Relaxed structures from a DFT study of the intrinsic stacking fault on (111) in a random zinc-blende Zn0.75Cd0.25Se alloy

They can include metastable forms and reference structures, such as a clean host or a free molecule. Learned potentials proposed many of the starting structures, and made any amorphous part.

The alloy (18 Cd, 72 Se and 54 Zn atoms), relaxed in r2SCAN:
144
Lattice="12.2646 -7.0809 0 0 14.1619 0 2.0441 1.1802 20.0441" pbc="T T T"
Zn 2.033 1.13 0.407
Zn 6.057 1.154 0.357
Zn 4.171 4.716 0.419
Zn 8.139 4.766 0.363
Zn 12.28 4.814 0.384
Zn 6.163 8.243 0.417
Cd 2.14 8.32 0.417
Zn 10.195 8.26 0.387
Zn 4.086 11.837 0.437
Zn 8.102 -2.44 0.484
Cd 12.263 -2.444 0.453
Cd 10.184 1.261 0.491
Se 6.065 1.044 2.796
Se 12.361 4.626 2.847
Se 8.046 4.801 2.814
Se 1.887 1.086 2.86
Se 4.076 4.857 2.879
Se 6.144 8.286 2.893
Se 10.211 8.403 2.856
Se 4.083 11.772 2.921
Se 8.193 -2.379 2.96
Se 2.104 8.248 3.05
Se 12.323 -2.379 3.075
Se 10.376 1.115 3.112
Zn 6.125 -1.224 3.692
Zn 6.09 5.966 3.742
Zn 8.159 9.437 3.743
Zn 2.039 12.946 3.708
Zn 12.248 -4.728 3.782
Zn 10.263 -1.255 3.789
Cd 8.129 2.345 3.753
Cd 4.011 2.367 3.767
Zn 12.38 2.358 3.819
Zn 2.068 5.916 3.828
Cd 10.241 5.921 3.762
Zn 4.135 9.432 3.751
Se 10.362 -1.278 6.233
Se 6.125 -1.023 6.15
Se 6.095 5.856 6.226
Se 4.151 9.324 6.212
Se 8.164 9.261 6.216
Se 1.935 13.093 6.174
Se 12.272 -4.738 6.258
Se 12.456 2.454 6.279
Se 2.082 5.87 6.299
Se 4.035 2.383 6.405
Se 8.03 2.438 6.377
Se 10.198 5.865 6.41
Cd 8.153 -2.407 7.107
Zn 12.343 -2.412 7.112
Zn 2.009 1.199 7.133
Cd 10.26 1.214 7.071
Zn 8.103 4.76 7.133
Zn 12.304 4.773 7.099
Zn 2.134 8.214 7.082
Zn 6.127 8.156 7.075
Zn 10.253 8.251 7.064
Cd 4.049 11.812 7.096
Zn 6.057 1.216 7.17
Zn 4.095 4.725 7.155
Se 12.42 4.792 9.548
Se 6.022 8.157 9.547
Se 10.338 8.416 9.508
Se 12.3 -2.336 9.594
Se 6.058 1.145 9.642
Se 2.077 1.182 9.61
Se 4.084 4.673 9.632
Se 8.043 4.675 9.587
Se 2.184 8.152 9.55
Se 8.141 -2.206 9.735
Se 10.11 1.164 9.703
Se 4.085 11.773 9.735
Zn 12.353 -4.676 10.405
Zn 10.262 -1.172 10.422
Zn 8.071 2.344 10.399
Zn 2.083 5.856 10.435
Cd 10.212 5.945 10.399
Zn 6.064 -1.162 10.515
Cd 12.333 2.332 10.472
Zn 4.076 2.353 10.465
Zn 6.077 5.863 10.461
Zn 4.095 9.409 10.462
Cd 8.119 9.438 10.478
Zn 2.095 13.033 10.487
Se 8.076 2.441 12.843
Se 12.397 -4.76 12.867
Se 10.359 -1.126 12.862
Se 2.123 5.864 12.915
Se 6.142 5.886 12.932
Se 4.062 9.424 12.939
Se 5.953 -1.259 12.964
Se 4.091 2.358 12.951
Se 10.219 6.101 13.03
Se 2.02 13.008 12.953
Se 12.418 2.306 13.1
Se 8.008 9.388 13.101
Zn 12.379 -0.065 13.743
Zn 6.103 3.551 13.749
Zn 4.133 7.08 13.705
Cd 10.241 -3.575 13.815
Zn 4.025 0.03 13.796
Cd 8.137 -0.025 13.757
Zn 2.074 3.533 13.753
Cd 10.234 3.593 13.821
Zn 12.305 7.131 13.804
Zn 2.109 10.687 13.79
Zn 8.117 7.064 13.861
Zn 6.022 10.604 13.853
Se 12.268 -0.189 16.183
Se 6.304 3.439 16.211
Se 1.928 3.478 16.227
Se 4.257 7.13 16.15
Se 2.055 10.845 16.249
Se 4.047 0.068 16.269
Se 8.195 7.06 16.322
Se 12.244 7.159 16.277
Se 6.078 10.632 16.331
Se 10.136 -3.57 16.445
Se 8.031 -0.121 16.386
Se 10.266 3.664 16.45
Cd 2.068 8.317 16.978
Zn 12.206 -2.449 17.131
Zn 2.01 1.186 17.117
Zn 6.084 1.157 17.131
Cd 4.132 4.666 17.071
Zn 12.292 4.858 17.136
Zn 6.204 8.284 17.092
Zn 4.102 11.906 17.11
Zn 8.099 -2.418 17.219
Cd 10.212 1.128 17.157
Zn 8.182 4.738 17.167
Zn 10.202 8.244 17.154
Se 12.123 -2.418 19.589
Se 2.02 1.241 19.596
Se 6.09 1.168 19.605
Se 8.197 4.686 19.633
Se 12.273 4.909 19.603
Se 6.281 8.187 19.555
Se 2.054 8.267 19.589
Se 10.219 8.27 19.623
Se 4.093 11.981 19.567
Se 4.248 4.635 19.702
Se 8.114 11.769 19.691
Se 10.106 1.078 19.777

The alloy (18 Cd, 72 Se and 54 Zn atoms), relaxed in r2SCAN:
144
Lattice="12.2646 -7.0809 0 0 14.1619 0 -2.0441 1.1802 20.0434" pbc="T T T"
Zn 4.087 -2.329 0.44
Zn 2.018 1.132 0.399
Zn 6.056 1.151 0.409
Cd 10.177 1.247 0.435
Zn 4.168 4.723 0.425
Zn 8.126 4.757 0.366
Zn 6.163 8.245 0.444
Cd 2.139 8.322 0.411
Zn 10.19 8.266 0.365
Zn 0.016 11.886 0.396
Zn 8.112 -2.442 0.45
Cd -0.017 4.641 0.481
Se 10.202 -5.74 2.83
Se 1.859 1.084 2.849
Se 8.027 4.781 2.816
Se 8.223 -2.379 2.916
Se 6.085 1.034 2.861
Se 4.077 4.875 2.884
Se 6.154 8.296 2.928
Se 0.104 11.688 2.863
Se 4.092 11.761 2.922
Se 10.371 1.08 3.049
Se 2.106 8.248 3.042
Se 0.032 4.705 3.106
Zn 6.16 -1.276 3.682
Cd 3.983 2.372 3.717
Cd 10.233 5.933 3.681
Zn 2.055 12.948 3.699
Zn 8.177 -4.692 3.751
Zn 10.24 -1.244 3.84
Zn -0.039 2.35 3.797
Cd 8.183 2.336 3.789
Zn 2.051 5.919 3.819
Zn 6.097 5.97 3.771
Zn 0.083 9.391 3.791
Zn 4.125 9.427 3.781
Se 6.298 -1.261 6.14
Se 8.193 -4.718 6.232
Se 2.045 -1.03 6.153
Se 0.052 9.327 6.247
Se 4.091 9.285 6.248
Se 10.243 -1.216 6.31
Se -0.047 2.365 6.276
Se 3.95 2.44 6.348
Se 2.02 5.858 6.285
Se 6.113 5.878 6.262
Se 10.113 6.02 6.311
Se 8.347 2.451 6.414
Zn 6.183 8.241 7.028
Zn 10.201 -5.844 7.133
Cd 4.11 -2.371 7.094
Zn 8.238 -2.405 7.108
Zn 10.31 1.121 7.119
Zn 1.964 1.226 7.133
Cd 6.139 1.184 7.098
Zn 0 4.691 7.118
Zn 4.056 4.764 7.109
Zn 8.171 4.798 7.126
Zn 2.045 8.173 7.092
Cd -0.016 11.808 7.137
Se 6.262 8.403 9.479
Se 10.262 -5.875 9.609
Se 8.199 -2.332 9.589
Se 10.368 1.065 9.582
Se 1.965 1.152 9.613
Se -0.004 4.661 9.606
Se 3.972 4.674 9.567
Se 8.307 4.809 9.574
Se 1.939 8.161 9.562
Se 4.057 -2.201 9.726
Se 6.012 1.155 9.722
Se -0.004 11.774 9.768
Zn 8.261 -4.674 10.396
Zn 6.168 -1.177 10.442
Zn 10.261 -1.24 10.432
Zn 3.974 2.347 10.393
Zn 1.992 5.853 10.436
Cd 6.108 5.958 10.433
Cd 8.241 2.337 10.46
Zn -0.003 2.358 10.471
Zn 10.264 5.969 10.48
Zn 0.014 9.408 10.485
Cd 4.051 9.438 10.461
Zn 1.981 13.011 10.511
Se 3.982 2.444 12.839
Se 8.305 -4.759 12.86
Se 10.301 -1.224 12.912
Se 6.27 -1.129 12.875
Se 2.054 5.881 12.916
Se 0.007 2.357 12.953
Se 10.196 5.933 12.953
Se -0.027 9.424 12.956
Se 1.87 12.907 12.961
Se 8.328 2.308 13.093
Se 6.124 6.105 13.052
Se 3.92 9.387 13.089
Zn 10.251 -3.553 13.748
Zn 8.295 -0.063 13.736
Zn 0.048 7.073 13.701
Cd 4.049 -0.019 13.761
Zn 2.014 3.553 13.756
Cd 6.144 3.589 13.819
Zn 10.28 3.611 13.79
Zn 8.218 7.135 13.807
Zn 1.939 10.607 13.85
Cd 6.15 10.579 13.819
Zn -0.06 14.191 13.798
Zn 4.016 7.067 13.864
Se 0.178 7.124 16.147
Se 10.111 -3.607 16.221
Se 8.181 -0.184 16.175
Se 2.213 3.438 16.219
Se 10.231 3.765 16.25
Se -0.035 0.069 16.273
Se 4.104 7.056 16.327
Se 8.154 7.161 16.279
Se 1.992 10.632 16.329
Se 3.939 -0.124 16.388
Se 6.177 3.667 16.449
Se 6.049 10.589 16.447
Cd 10.254 1.232 16.964
Zn 8.125 -2.448 17.111
Cd 6.119 1.13 17.144
Zn 2 1.159 17.147
Cd 0.042 4.667 17.084
Zn 8.204 4.862 17.137
Zn 2.118 8.286 17.097
Zn 10.188 8.263 17.115
Zn 0.015 11.907 17.107
Zn 4.091 4.732 17.175
Zn 6.109 8.242 17.16
Zn 4.011 11.739 17.221
Se 10.189 -5.849 19.593
Se 8.043 -2.416 19.565
Se 2.002 1.172 19.626
Se 10.239 1.176 19.576
Se 4.097 4.675 19.644
Se 8.18 4.912 19.605
Se 2.197 8.192 19.56
Se 6.122 8.265 19.63
Se 0.004 11.983 19.565
Se 0.148 4.643 19.716
Se 4.025 11.763 19.692
Se 5.997 1.077 19.762

The alloy (18 Cd, 72 Se and 54 Zn atoms), relaxed in r2SCAN:
144
Lattice="12.2646 -7.0809 0 0 14.1619 0 0 -2.3603 20.0448" pbc="T T T"
Zn 10.198 -5.905 0.354
Zn 4.082 -2.313 0.407
Zn 2.027 1.123 0.421
Zn 6.061 1.155 0.383
Cd 10.176 1.255 0.436
Zn 4.169 4.715 0.406
Zn 8.141 4.757 0.372
Zn 6.158 8.241 0.44
Cd 2.137 8.324 0.45
Zn 0.024 11.899 0.375
Zn 8.099 -2.429 0.494
Cd 12.245 -2.447 0.472
Se 10.223 -5.758 2.813
Se 6.087 1.049 2.827
Se 8.055 4.783 2.826
Se 0.111 11.719 2.836
Se 4.075 -2.362 2.88
Se 1.88 1.067 2.879
Se 4.076 4.856 2.861
Se 6.14 8.29 2.924
Se 8.19 -2.35 2.975
Se 10.36 1.109 3.051
Se 0.027 4.697 3.097
Se 2.093 8.264 3.087
Zn 8.191 -4.71 3.696
Zn 6.098 -1.229 3.714
Cd 4.005 2.367 3.743
Zn 6.094 5.948 3.741
Cd 10.254 5.933 3.731
Zn 4.129 9.489 3.738
Zn 12.24 -4.743 3.792
Zn 2.049 -1.231 3.758
Zn 10.256 -1.217 3.834
Cd 8.159 2.338 3.813
Zn 2.058 5.903 3.792
Zn 0.059 9.449 3.785
Se 8.344 -4.81 6.148
Se 2.005 -1.168 6.247
Se 6.002 -1.101 6.187
Se 12.161 2.491 6.233
Se 6.116 5.728 6.216
Se 2.095 5.767 6.246
Se 4.113 9.603 6.187
Se 10.381 -1.113 6.295
Se 0.027 2.31 6.27
Se 4.045 2.312 6.379
Se 10.233 5.901 6.371
Se 8.147 2.333 6.452
Zn 10.293 -5.924 7.134
Zn 4.035 -2.286 7.098
Cd 8.166 -2.342 7.052
Zn 2.022 1.139 7.141
Zn 6.075 1.169 7.13
Zn 10.255 1.219 7.1
Zn 0.069 4.649 7.081
Zn 4.084 4.639 7.125
Zn 8.194 4.719 7.101
Cd 6.165 8.224 7.096
Cd 2.021 8.271 7.094
Zn 0.01 11.844 7.144
Se 8.288 4.87 9.542
Se 10.246 -5.862 9.608
Se 4.016 -2.379 9.586
Se 2.024 1.114 9.622
Se 6.006 1.102 9.585
Se 10.379 1.246 9.552
Se 0.14 4.603 9.551
Se 3.984 4.621 9.587
Se 0.051 11.812 9.617
Se 8.053 -2.38 9.682
Se 2.045 8.23 9.736
Se 6.106 8.417 9.726
Zn 8.211 -4.705 10.435
Zn 6.019 -1.214 10.41
Zn 0.038 2.313 10.444
Zn 4.03 2.302 10.438
Cd 8.166 2.387 10.402
Zn 10.314 5.949 10.4
Zn 2.047 -1.191 10.475
Cd 10.282 -1.219 10.456
Zn 2.046 5.87 10.472
Cd 6.078 5.911 10.506
Zn 0.057 9.493 10.481
Zn 4.025 9.474 10.482
Se 6.029 -1.111 12.849
Se 8.314 -4.664 12.871
Se 0.083 2.322 12.92
Se 4.1 2.339 12.918
Se 2.014 5.883 12.947
Se 10.358 5.862 12.865
Se 3.91 9.364 12.939
Se 2.055 -1.186 12.956
Se 12.24 2.386 12.95
Se 8.171 2.557 13.033
Se 10.37 -1.238 13.087
Se 5.966 5.85 13.123
Zn 10.338 -3.604 13.744
Zn 2.096 3.536 13.705
Cd 6.086 -3.576 13.765
Zn 0.035 -0.009 13.752
Zn 4.062 0.012 13.754
Cd 8.189 0.048 13.817
Zn 10.259 3.59 13.8
Cd 8.206 7.046 13.82
Zn 0.057 7.145 13.787
Zn 1.985 10.645 13.791
Zn 6.069 3.519 13.862
Zn 3.975 7.071 13.85
Se 12.151 -7.139 16.226
Se 10.229 -3.723 16.183
Se 4.259 -0.095 16.216
Se 2.221 3.586 16.152
Se 0.008 7.303 16.245
Se 6.148 3.519 16.326
Se 10.199 3.623 16.274
Se 4.035 7.096 16.33
Se 2.008 10.688 16.264
Se 5.98 -3.666 16.39
Se 8.223 0.126 16.446
Se 8.095 7.052 16.451
Cd 0.036 4.776 16.979
Zn 10.163 -5.983 17.129
Zn 4.039 -2.375 17.132
Cd 8.162 -2.413 17.143
Cd 2.086 1.126 17.087
Zn 10.248 1.324 17.131
Zn 4.16 4.75 17.098
Zn 12.236 4.727 17.104
Zn 2.055 8.363 17.104
Zn 6.141 1.196 17.172
Zn 8.154 4.702 17.159
Zn 6.057 8.2 17.228
Se 10.07 -5.953 19.586
Se 4.047 -2.358 19.607
Se 6.154 1.141 19.638
Se 10.233 1.375 19.597
Se 0.024 4.719 19.591
Se 4.231 4.653 19.563
Se 8.166 4.723 19.631
Se 12.245 4.78 19.581
Se 2.048 8.433 19.56
Se 2.191 1.092 19.719
Se 6.071 8.225 19.701
Se 8.047 -2.465 19.761

The alloy (18 Cd, 72 Se and 54 Zn atoms), relaxed in r2SCAN:
144
Lattice="12.2646 -7.0809 0 0 14.1619 0 -2.0441 1.1802 20.0442" pbc="T T T"
Zn 4.078 -2.328 0.416
Zn 2.029 1.129 0.412
Zn 6.053 1.156 0.38
Cd 10.168 1.24 0.435
Zn 4.173 4.724 0.443
Zn 8.136 4.765 0.362
Zn 6.168 8.243 0.428
Cd 2.127 8.318 0.429
Zn 10.199 8.258 0.363
Zn 0.02 11.883 0.399
Zn 8.094 -2.438 0.481
Cd -0.011 4.634 0.457
Se 10.221 -5.761 2.826
Se 6.074 1.05 2.825
Se 8.044 4.807 2.813
Se 1.885 1.081 2.864
Se 4.079 4.876 2.906
Se 6.157 8.299 2.906
Se 0.108 11.684 2.867
Se 4.064 11.764 2.894
Se 8.176 -2.366 2.959
Se 10.33 1.073 3.051
Se 0.036 4.692 3.081
Se 2.07 8.253 3.063
Zn 8.191 -4.706 3.718
Zn 6.089 -1.238 3.684
Cd 10.253 5.922 3.722
Zn 4.122 9.432 3.728
Zn 2.048 12.946 3.724
Zn 10.245 -1.264 3.807
Zn -0.022 2.342 3.782
Cd 4.002 2.374 3.759
Cd 8.152 2.359 3.771
Zn 2.038 5.917 3.815
Zn 6.106 5.983 3.763
Zn 0.031 9.393 3.799
Se 5.984 -1.102 6.139
Se 8.352 -4.802 6.18
Se 2.028 -1.044 6.19
Se 6.165 5.93 6.248
Se 4.108 9.308 6.173
Se 10.328 -1.298 6.26
Se 0.047 2.332 6.255
Se 2.031 5.866 6.278
Se -0.15 9.346 6.25
Se 4.067 2.405 6.395
Se 8.157 2.543 6.394
Se 10.28 5.907 6.362
Zn 4.077 7.01 7.016
Cd 2.004 10.625 7.048
Cd 6.211 -3.556 7.082
Zn 10.308 -3.606 7.096
Zn 0.018 0.036 7.129
Zn 4.035 0.046 7.12
Cd 8.187 0.001 7.07
Zn 2.013 3.547 7.128
Zn 6.084 3.617 7.125
Zn 0.01 7.035 7.123
Zn 8.231 7.069 7.075
Zn 10.245 3.585 7.155
Se 3.933 7.015 9.467
Se 8.314 7.157 9.541
Se 10.295 -3.546 9.58
Se 4.07 -0.051 9.608
Se 0.034 0.06 9.608
Se 1.987 3.538 9.599
Se 6.013 3.471 9.569
Se 10.337 3.643 9.609
Se -0.018 7.101 9.616
Se 6.266 -3.525 9.716
Se 8.226 -0.163 9.691
Se 1.923 10.707 9.673
Zn 8.305 -4.707 10.435
Zn 6.135 -1.18 10.44
Zn 3.998 2.321 10.359
Zn 1.987 5.871 10.423
Cd 6.136 5.957 10.431
Zn 10.29 5.969 10.437
Zn 10.289 -1.242 10.465
Zn 1.999 -1.147 10.459
Cd 8.215 2.344 10.466
Zn 0.006 2.367 10.469
Zn -0.013 9.447 10.484
Cd 4.057 9.427 10.487
Se 3.991 2.433 12.815
Se 8.334 -4.765 12.897
Se 10.312 -1.229 12.943
Se 6.23 -1.101 12.878
Se 2.065 5.887 12.91
Se 10.202 5.924 12.921
Se 1.858 12.895 12.92
Se 0.016 2.358 12.954
Se -0.038 9.424 12.958
Se 8.317 2.309 13.099
Se 6.138 6.113 13.051
Se 3.924 9.392 13.111
Zn 8.282 -0.067 13.728
Zn 2.03 3.555 13.738
Zn 0.059 7.074 13.712
Zn 10.272 -3.553 13.784
Cd 4.004 -0.015 13.775
Cd 6.134 3.594 13.819
Zn 10.272 3.611 13.787
Zn 8.238 7.125 13.816
Zn 1.933 10.606 13.845
Cd 6.163 10.596 13.802
Zn -0.059 14.184 13.779
Zn 4.026 7.068 13.867
Se 8.179 -0.19 16.172
Se 2.222 3.44 16.204
Se 10.225 3.765 16.244
Se 0.182 7.127 16.156
Se 10.117 -3.603 16.251
Se -0.037 0.064 16.256
Se 4.105 7.06 16.328
Se 8.163 7.156 16.285
Se 1.99 10.633 16.326
Se 3.93 -0.124 16.393
Se 6.175 3.667 16.45
Se 6.053 10.593 16.437
Cd 10.25 1.232 16.96
Zn 8.119 -2.447 17.128
Cd 6.118 1.126 17.136
Zn 1.99 1.163 17.135
Cd 0.058 4.668 17.09
Zn 8.203 4.857 17.142
Zn 6.115 8.246 17.149
Zn 2.119 8.29 17.105
Zn 10.196 8.259 17.121
Zn 0.011 11.904 17.101
Zn 4.092 4.737 17.176
Zn 4.013 11.736 17.216
Se 10.201 -5.854 19.598
Se 8.028 -2.416 19.584
Se 1.999 1.173 19.61
Se 10.234 1.176 19.572
Se 4.102 4.686 19.644
Se 8.184 4.907 19.609
Se 2.191 8.192 19.57
Se 6.13 8.268 19.618
Se -0.002 11.973 19.558
Se 0.162 4.638 19.722
Se 4.023 11.764 19.688
Se 5.992 1.07 19.755

The alloy (18 Cd, 72 Se and 54 Zn atoms), relaxed in r2SCAN:
144
Lattice="12.2646 -7.0809 0 0 14.1619 0 0 -2.3603 20.0443" pbc="T T T"
Zn 10.198 -5.902 0.369
Zn 4.078 -2.327 0.411
Zn 2.029 1.128 0.402
Zn 6.054 1.156 0.381
Cd 10.166 1.244 0.442
Zn 4.173 4.723 0.437
Zn 8.136 4.769 0.367
Zn 6.165 8.243 0.421
Cd 2.126 8.317 0.422
Zn 0.018 11.888 0.392
Zn 8.095 -2.436 0.487
Cd 12.249 -2.444 0.478
Se 10.221 -5.756 2.833
Se 6.077 1.045 2.825
Se 8.044 4.81 2.818
Se 4.067 -2.4 2.887
Se 1.886 1.072 2.854
Se 4.085 4.874 2.899
Se 6.155 8.298 2.899
Se 0.105 11.689 2.858
Se 8.181 -2.368 2.967
Se 10.336 1.073 3.059
Se 0.039 4.696 3.102
Se 2.073 8.246 3.055
Zn 8.183 -4.711 3.724
Zn 2.051 -1.226 3.718
Zn 6.09 -1.246 3.686
Cd 3.999 2.371 3.741
Cd 10.253 5.926 3.727
Zn 4.119 9.43 3.716
Zn 12.255 -4.742 3.78
Zn 10.244 -1.261 3.83
Cd 8.154 2.358 3.767
Zn 2.054 5.914 3.823
Zn 6.104 5.988 3.767
Zn 0.043 9.402 3.787
Se 5.98 -1.114 6.14
Se 8.324 -4.807 6.188
Se 2.034 -1.06 6.182
Se 12.14 2.29 6.236
Se 4.098 9.315 6.159
Se 10.328 -1.291 6.289
Se 0.071 2.328 6.253
Se 2.061 5.867 6.288
Se 6.154 5.942 6.252
Se 4.061 2.406 6.374
Se 8.155 2.55 6.391
Se 10.279 5.918 6.368
Cd 6.182 -3.561 7.114
Zn 10.31 -3.635 7.053
Zn 0.037 0.028 7.122
Cd 8.169 0.009 7.079
Zn 4.032 0.052 7.098
Zn 6.069 3.623 7.097
Zn 10.253 3.586 7.13
Zn 4.084 7.044 7.053
Zn 0.041 7.056 7.079
Zn 8.22 7.06 7.096
Cd 2.023 10.629 7.107
Zn 2.03 3.55 7.157
Se 10.275 -3.711 9.516
Se 5.965 3.502 9.535
Se 3.963 7.171 9.519
Se 0.085 0.006 9.598
Se 4.047 -0.013 9.582
Se 2.014 3.568 9.636
Se 10.375 3.61 9.581
Se 8.296 7.096 9.57
Se 0.107 7.187 9.552
Se 8.062 -0.111 9.701
Se 2.073 10.684 9.744
Se 6.119 -3.592 9.755
Zn 8.227 -4.744 10.391
Zn 6.024 -1.219 10.447
Zn 0.038 2.318 10.44
Zn 4.019 2.321 10.43
Cd 8.18 2.415 10.429
Zn 2.039 5.932 10.432
Zn 10.326 5.933 10.398
Cd 10.303 -1.254 10.457
Zn 2.063 -1.146 10.507
Cd 6.087 5.949 10.467
Zn 4.041 9.426 10.477
Zn 0.061 9.485 10.479
Se 8.31 -4.659 12.836
Se 6.017 -1.107 12.887
Se 0.08 2.319 12.92
Se 4.101 2.342 12.915
Se 2.017 5.894 12.919
Se 10.366 5.862 12.87
Se 3.904 9.329 12.935
Se 2.056 -1.173 12.985
Se 12.238 2.37 12.951
Se 10.374 -1.249 13.09
Se 8.179 2.574 13.056
Se 5.969 5.865 13.09
Cd 6.075 -3.59 13.75
Zn 10.331 -3.615 13.741
Zn 2.095 3.545 13.686
Zn 0.032 -0.004 13.772
Zn 4.058 0.026 13.785
Cd 8.195 0.052 13.808
Zn 10.272 3.593 13.813
Zn 0.061 7.134 13.792
Cd 8.21 7.056 13.807
Zn 1.986 10.637 13.779
Zn 6.067 3.536 13.851
Zn 3.976 7.053 13.86
Se 2.217 3.591 16.136
Se 12.151 -7.14 16.243
Se 10.215 -3.732 16.178
Se 4.256 -0.091 16.239
Se 0.005 7.297 16.248
Se 6.146 3.523 16.318
Se 10.206 3.619 16.283
Se 4.032 7.086 16.333
Se 2.008 10.684 16.258
Se 5.977 -3.671 16.377
Se 8.222 0.127 16.445
Se 8.094 7.052 16.438
Cd 0.024 4.766 16.966
Zn 10.158 -5.988 17.134
Zn 4.039 -2.383 17.131
Cd 8.153 -2.411 17.137
Cd 2.083 1.14 17.094
Zn 10.247 1.318 17.139
Zn 4.157 4.741 17.1
Zn 8.156 4.703 17.147
Zn 12.239 4.722 17.115
Zn 2.052 8.362 17.101
Zn 6.143 1.203 17.176
Zn 6.055 8.197 17.217
Se 10.072 -5.954 19.59
Se 4.046 -2.368 19.606
Se 6.15 1.147 19.644
Se 10.226 1.368 19.608
Se 4.232 4.65 19.564
Se 0.008 4.714 19.577
Se 8.173 4.729 19.617
Se 12.242 4.773 19.593
Se 2.041 8.433 19.557
Se 2.198 1.103 19.726
Se 6.068 8.225 19.688
Se 8.037 -2.47 19.756

The alloy (18 Cd, 72 Se and 54 Zn atoms), relaxed in r2SCAN:
144
Lattice="12.2646 -7.0809 0 0 14.1619 0 2.0441 1.1802 20.0458" pbc="T T T"
Zn 2.031 1.126 0.406
Zn 6.052 1.154 0.362
Cd 10.167 1.244 0.444
Zn 4.168 4.72 0.422
Zn 8.136 4.768 0.366
Zn 12.282 4.804 0.405
Zn 6.167 8.244 0.423
Cd 2.122 8.315 0.424
Zn 10.198 8.256 0.375
Zn 4.079 11.832 0.414
Zn 8.096 -2.439 0.476
Cd 12.252 -2.444 0.478
Se 6.067 1.042 2.803
Se 8.049 4.812 2.816
Se 10.226 8.398 2.84
Se 1.893 1.081 2.86
Se 12.372 4.609 2.875
Se 4.075 4.869 2.881
Se 6.162 8.296 2.901
Se 4.073 11.754 2.891
Se 8.178 -2.372 2.954
Se 12.304 -2.374 3.103
Se 10.336 1.083 3.061
Se 2.065 8.25 3.058
Zn 6.095 -1.239 3.677
Cd 8.137 2.352 3.745
Zn 6.09 5.975 3.743
Zn 4.12 9.415 3.716
Zn 8.194 9.453 3.73
Zn 2.061 12.941 3.712
Zn 12.254 -4.732 3.777
Zn 10.231 -1.256 3.81
Zn 12.305 2.323 3.819
Cd 4.011 2.376 3.753
Zn 2.061 5.92 3.826
Cd 10.254 5.921 3.755
Se 5.994 -1.094 6.13
Se 12.331 -4.736 6.249
Se 6.125 5.91 6.222
Se 4.097 9.279 6.16
Se 8.342 9.353 6.197
Se 2.053 13.111 6.175
Se 10.296 -1.287 6.263
Se 12.136 2.276 6.275
Se 2.081 5.869 6.291
Se 4.089 2.413 6.387
Se 8.118 2.521 6.364
Se 10.271 5.9 6.401
Zn 8.168 7.038 7.04
Cd 6.177 10.606 7.045
Zn 10.317 -3.607 7.078
Zn 12.291 -0.074 7.056
Cd 8.164 0.007 7.145
Zn 4.051 0.061 7.107
Zn 2.046 3.548 7.134
Zn 10.198 3.545 7.127
Zn 4.104 7.025 7.118
Zn 12.314 7.118 7.089
Cd 2.041 10.633 7.082
Zn 6.087 3.625 7.16
Se 12.314 -0.157 9.522
Se 8.009 7.021 9.487
Se 12.421 7.153 9.55
Se 10.35 -3.539 9.554
Se 4.11 0.055 9.596
Se 10.116 3.438 9.573
Se 2.101 3.551 9.607
Se 6.084 3.555 9.626
Se 4.073 7.109 9.61
Se 2.154 10.73 9.71
Se 6.013 10.709 9.667
Se 8.151 -0.054 9.783
Zn 12.36 -4.7 10.406
Zn 10.27 -1.213 10.384
Zn 8.092 2.343 10.41
Zn 2.089 5.871 10.43
Cd 10.228 5.941 10.394
Zn 6.052 -1.161 10.496
Cd 12.302 2.293 10.48
Zn 4.09 2.369 10.458
Zn 6.065 5.883 10.451
Zn 4.088 9.445 10.498
Cd 8.168 9.45 10.47
Zn 2.118 13.064 10.482
Se 10.355 -1.122 12.831
Se 12.406 -4.76 12.872
Se 8.083 2.449 12.856
Se 2.129 5.864 12.915
Se 6.149 5.894 12.927
Se 5.933 -1.267 12.95
Se 4.101 2.361 12.95
Se 10.226 6.116 13.027
Se 4.059 9.423 12.972
Se 2.023 13.014 12.954
Se 12.403 2.295 13.109
Se 8.021 9.404 13.095
Zn 12.375 -0.078 13.74
Cd 8.124 -0.032 13.732
Zn 4.138 7.075 13.717
Cd 10.254 -3.563 13.815
Zn 4.024 0.035 13.802
Zn 2.083 3.534 13.754
Zn 6.108 3.561 13.754
Cd 10.236 3.61 13.828
Zn 12.311 7.136 13.813
Zn 2.096 10.687 13.787
Zn 8.123 7.079 13.856
Zn 6.026 10.605 13.857
Se 12.265 -0.194 16.178
Se 6.304 3.445 16.216
Se 1.933 3.477 16.23
Se 4.262 7.125 16.16
Se 2.047 10.845 16.247
Se 4.049 0.067 16.272
Se 8.194 7.065 16.32
Se 12.246 7.16 16.283
Se 6.08 10.633 16.333
Se 10.142 -3.566 16.444
Se 8.025 -0.126 16.364
Se 10.267 3.672 16.456
Cd 2.068 8.314 16.966
Zn 12.211 -2.449 17.135
Cd 10.201 1.127 17.132
Zn 2.014 1.184 17.122
Zn 6.089 1.159 17.127
Cd 4.132 4.665 17.089
Zn 12.293 4.863 17.147
Zn 6.205 8.288 17.101
Zn 4.097 11.903 17.105
Zn 8.101 -2.417 17.214
Zn 8.181 4.744 17.171
Zn 10.201 8.247 17.152
Se 12.121 -2.418 19.592
Se 2.021 1.229 19.601
Se 6.087 1.167 19.601
Se 8.192 4.688 19.639
Se 12.272 4.91 19.614
Se 6.276 8.193 19.566
Se 2.05 8.253 19.577
Se 10.218 8.27 19.621
Se 4.083 11.973 19.563
Se 4.239 4.637 19.72
Se 8.112 11.765 19.684
Se 10.084 1.07 19.752
